Relaxed structures: Hf2ZrCo2Si3

One point defect at a time was put into Hf2ZrCo2Si3: Si vacancy (next to 2 Co, 4 Hf and 3 Zr); Si vacancy (next to 3 Co, 4 Hf, 1 Si and 1 Zr). The perfect cell has 48 atoms. Its lattice was held, and the atoms relaxed.

Hf2ZrCo2Si3 (Cmcm), relaxed in r2SCAN:
{"group": "Cmcm", "cell": {"a": 3.808, "b": 9.936, "c": 12.79}, "sites": [["Co", "8f", 0, 0.221, 0.5781], ["Hf", "8f", 0, 0.0765, 0.116], ["Si", "4c", 0, 0.3346, 0.75], ["Si", "8f", 0, 0.39, 0.0424], ["Zr", "4c", 0, 0.3649, 0.25]]}

Hf2ZrCo2Si3 (Cmcm), relaxed in PBEsol:
{"group": "Cmcm", "cell": {"a": 3.793, "b": 9.885, "c": 12.722}, "sites": [["Co", "8f", 0, 0.2211, 0.5798], ["Hf", "8f", 0, 0.0759, 0.116], ["Si", "4c", 0, 0.3356, 0.75], ["Si", "8f", 0, 0.3899, 0.0423], ["Zr", "4c", 0, 0.3642, 0.25]]}

Hf2ZrCo2Si3 (Cmcm), relaxed in r2SCAN+SOC:
{"group": "Cmcm", "cell": {"a": 3.806, "b": 9.933, "c": 12.786}, "sites": [["Co", "8f", 0, 0.221, 0.5783], ["Hf", "8f", 0, 0.0765, 0.1159], ["Si", "4c", 0, 0.3348, 0.75], ["Si", "8f", 0, 0.39, 0.0423], ["Zr", "4c", 0, 0.3649, 0.25]]}

A neutral Si vacancy (next to 2 Co, 4 Hf and 3 Zr) in Hf2ZrCo2Si3 (Cmcm), 48-atom cell, relaxed in r2SCAN:
{"group": "Amm2", "cell": {"a": 12.79, "b": 11.424, "c": 9.936}, "sites": [["Co", "4c", 0.1726, 0, 0.1124], ["Co", "4c", 0.3173, 0, 0.5477], ["Co", "8f", 0.1701, 0.167, 0.6111], ["Co", "8f", 0.3302, 0.1663, 0.0573], ["Hf", "4c", 0.1338, 0, 0.4071], ["Hf", "4c", 0.368, 0, 0.2596], ["Hf", "8f", 0.1348, 0.1662, 0.9097], ["Hf", "8f", 0.3638, 0.1592, 0.7521], ["Si", "2a", 0, 0, 0.9989], ["Si", "4c", 0.2055, 0, 0.7231], ["Si", "4c", 0.2941, 0, 0.9425], ["Si", "4d", 0, 0.1666, 0.4964], ["Si", "4e", 0.5, 0.1728, 0.1723], ["Si", "8f", 0.2084, 0.1678, 0.2228], ["Si", "8f", 0.2928, 0.1702, 0.4426], ["Zr", "2a", 0, 0, 0.6965], ["Zr", "2b", 0.5, 0, 0.9839], ["Zr", "4d", 0, 0.1674, 0.1971], ["Zr", "4e", 0.5, 0.1524, 0.4767]]}

A neutral Si vacancy (next to 2 Co, 4 Hf and 3 Zr) in Hf2ZrCo2Si3 (Cmcm), 48-atom cell, relaxed in PBEsol:
{"group": "Amm2", "cell": {"a": 12.722, "b": 11.379, "c": 9.885}, "sites": [["Co", "4c", 0.171, 0, 0.1124], ["Co", "4c", 0.3192, 0, 0.5481], ["Co", "8f", 0.1688, 0.1667, 0.6109], ["Co", "8f", 0.332, 0.1663, 0.0572], ["Hf", "4c", 0.1338, 0, 0.4067], ["Hf", "4c", 0.3677, 0, 0.2602], ["Hf", "8f", 0.1347, 0.1663, 0.9091], ["Hf", "8f", 0.3645, 0.1588, 0.7525], ["Si", "2a", 0, 0, 0.9978], ["Si", "4c", 0.2054, 0, 0.7235], ["Si", "4c", 0.2939, 0, 0.9429], ["Si", "4d", 0, 0.1667, 0.4959], ["Si", "4e", 0.5, 0.1725, 0.1733], ["Si", "8f", 0.2086, 0.168, 0.2226], ["Si", "8f", 0.2929, 0.1704, 0.4424], ["Zr", "2a", 0, 0, 0.6958], ["Zr", "2b", 0.5, 0, 0.9841], ["Zr", "4d", 0, 0.167, 0.1966], ["Zr", "4e", 0.5, 0.1522, 0.4777]]}

A neutral Si vacancy (next to 3 Co, 4 Hf, 1 Si and 1 Zr) in Hf2ZrCo2Si3 (Cmcm), 48-atom cell, relaxed in r2SCAN:
47
Lattice="5.7118 -4.9679 0 -5.7118 -4.9679 0 0 0 -12.7898" pbc="T T T"
Si -0.032 -6.078 -12.242
Si 3.84 -6.078 -12.242
Co 1.904 -7.203 -11.798
Co -2.021 -7.086 -11.712
Co 0.117 -2.118 -11.712
Hf -0.112 -9.086 -11.303
Hf 1.904 -4.243 -11.318
Hf -1.792 -4.118 -11.303
Zr -3.808 -6.258 -9.835
Zr -0.011 -6.295 -9.585
Zr 3.819 -6.295 -9.585
Si -3.808 -3.313 -9.625
Si 0.044 -3.3 -9.557
Si 3.764 -3.3 -9.557
Hf -0.006 -9.168 -7.896
Hf -1.898 -4.2 -7.896
Hf 1.904 -4.215 -7.857
Co -1.907 -7.167 -7.395
Co 1.904 -7.172 -7.395
Co 0.003 -2.199 -7.395
Si -3.808 -6.083 -7.015
Si -0.003 -6.065 -6.941
Si 3.811 -6.065 -6.941
Si -3.808 -3.891 -5.868
Si -0.002 -3.881 -5.846
Si 3.81 -3.881 -5.846
Co 0.01 -7.753 -5.396
Co -1.914 -2.785 -5.396
Co 1.904 -2.764 -5.409
Hf -1.901 -5.744 -4.915
Hf 1.904 -5.746 -4.917
Hf -0.003 -0.776 -4.915
Si -3.808 -6.62 -3.205
Si 0 -6.622 -3.184
Si 3.808 -6.622 -3.184
Zr -3.808 -3.666 -3.172
Zr -0.002 -3.645 -3.191
Zr 3.81 -3.645 -3.191
Hf 1.904 -5.724 -1.47
Hf -1.934 -5.783 -1.428
Hf 0.03 -0.815 -1.428
Co 1.904 -2.764 -1.076
Co 0.045 -7.766 -1.019
Co -1.949 -2.798 -1.019
Si -3.808 -3.946 -0.475
Si 0.015 -3.827 -0.526
Si 3.793 -3.827 -0.526

A neutral Si vacancy (next to 3 Co, 4 Hf, 1 Si and 1 Zr) in Hf2ZrCo2Si3 (Cmcm), 48-atom cell, relaxed in PBEsol:
47
Lattice="5.6893 -4.9427 0 -5.6893 -4.9427 0 0 0 -12.7224" pbc="T T T"
Si -0.04 -6.061 -12.181
Si 3.833 -6.061 -12.181
Co 1.896 -7.17 -11.733
Co -2.057 -7.029 -11.647
Co 0.161 -2.086 -11.647
Hf 1.896 -4.234 -11.254
Hf -0.111 -9.051 -11.24
Hf -1.785 -4.109 -11.24
Zr -3.793 -6.218 -9.776
Si -3.793 -3.296 -9.574
Zr -0.009 -6.266 -9.535
Zr 3.802 -6.266 -9.535
Si 0.046 -3.282 -9.51
Si 3.747 -3.282 -9.51
Hf -0.005 -9.125 -7.858
Hf -1.891 -4.182 -7.858
Hf 1.896 -4.197 -7.816
Co -1.901 -7.13 -7.37
Co 1.896 -7.136 -7.373
Co 0.004 -2.187 -7.37
Si -3.793 -6.049 -6.977
Si -0.002 -6.033 -6.905
Si 3.795 -6.033 -6.905
Si -3.793 -3.871 -5.835
Si -0.004 -3.858 -5.814
Si 3.797 -3.858 -5.814
Co 1.896 -2.747 -5.362
Co 0.012 -7.711 -5.348
Co -1.909 -2.769 -5.348
Hf -1.892 -5.709 -4.887
Hf 1.896 -5.708 -4.89
Hf -0.004 -0.766 -4.887
Si -3.793 -6.582 -3.189
Si 0.004 -6.588 -3.171
Si 3.789 -6.588 -3.171
Zr 0 -3.621 -3.172
Zr 3.793 -3.621 -3.172
Zr -3.793 -3.65 -3.148
Hf 1.896 -5.684 -1.465
Hf -1.916 -5.75 -1.434
Hf 0.02 -0.807 -1.434
Co 1.896 -2.729 -1.054
Co 0.059 -7.741 -1.035
Co -1.955 -2.798 -1.035
Si -3.793 -3.966 -0.456
Si 0.012 -3.805 -0.52
Si 3.78 -3.805 -0.52

A neutral Si vacancy (next to 3 Co, 4 Hf, 1 Si and 1 Zr) in Hf2ZrCo2Si3 (Cmcm), 48-atom cell, relaxed in r2SCAN+SOC:
47
Lattice="5.7097 -4.9666 0 -5.7097 -4.9666 0 0 0 -12.7863" pbc="T T T"
Si -0.032 -6.076 -12.239
Si 3.838 -6.076 -12.239
Co 1.903 -7.201 -11.794
Co -2.018 -7.086 -11.71
Co 0.115 -2.12 -11.71
Hf -0.112 -9.084 -11.3
Hf 1.903 -4.242 -11.315
Hf -1.791 -4.118 -11.3
Zr -3.806 -6.257 -9.831
Zr -0.012 -6.294 -9.582
Zr 3.818 -6.294 -9.582
Si -3.806 -3.313 -9.622
Si 0.044 -3.301 -9.554
Si 3.762 -3.301 -9.554
Hf -0.005 -9.166 -7.893
Hf -1.898 -4.2 -7.893
Hf 1.903 -4.214 -7.855
Co -1.906 -7.165 -7.395
Co 1.903 -7.17 -7.395
Co 0.003 -2.198 -7.395
Si -3.806 -6.079 -7.013
Si -0.002 -6.062 -6.938
Si 3.809 -6.062 -6.938
Si -3.806 -3.891 -5.866
Si -0.002 -3.88 -5.845
Si 3.809 -3.88 -5.845
Co 0.01 -7.751 -5.392
Co -1.913 -2.784 -5.392
Co 1.903 -2.763 -5.406
Hf -1.901 -5.741 -4.915
Hf 1.903 -5.743 -4.916
Hf -0.002 -0.775 -4.915
Si -3.806 -6.618 -3.205
Si -0.001 -6.618 -3.184
Si 3.807 -6.618 -3.184
Zr -3.806 -3.663 -3.171
Zr -0.003 -3.643 -3.19
Zr 3.809 -3.643 -3.19
Hf 1.903 -5.723 -1.469
Hf -1.933 -5.781 -1.427
Hf 0.03 -0.815 -1.427
Co 1.903 -2.762 -1.076
Co 0.045 -7.764 -1.02
Co -1.948 -2.797 -1.02
Si -3.806 -3.949 -0.473
Si 0.016 -3.827 -0.526
Si 3.791 -3.827 -0.526
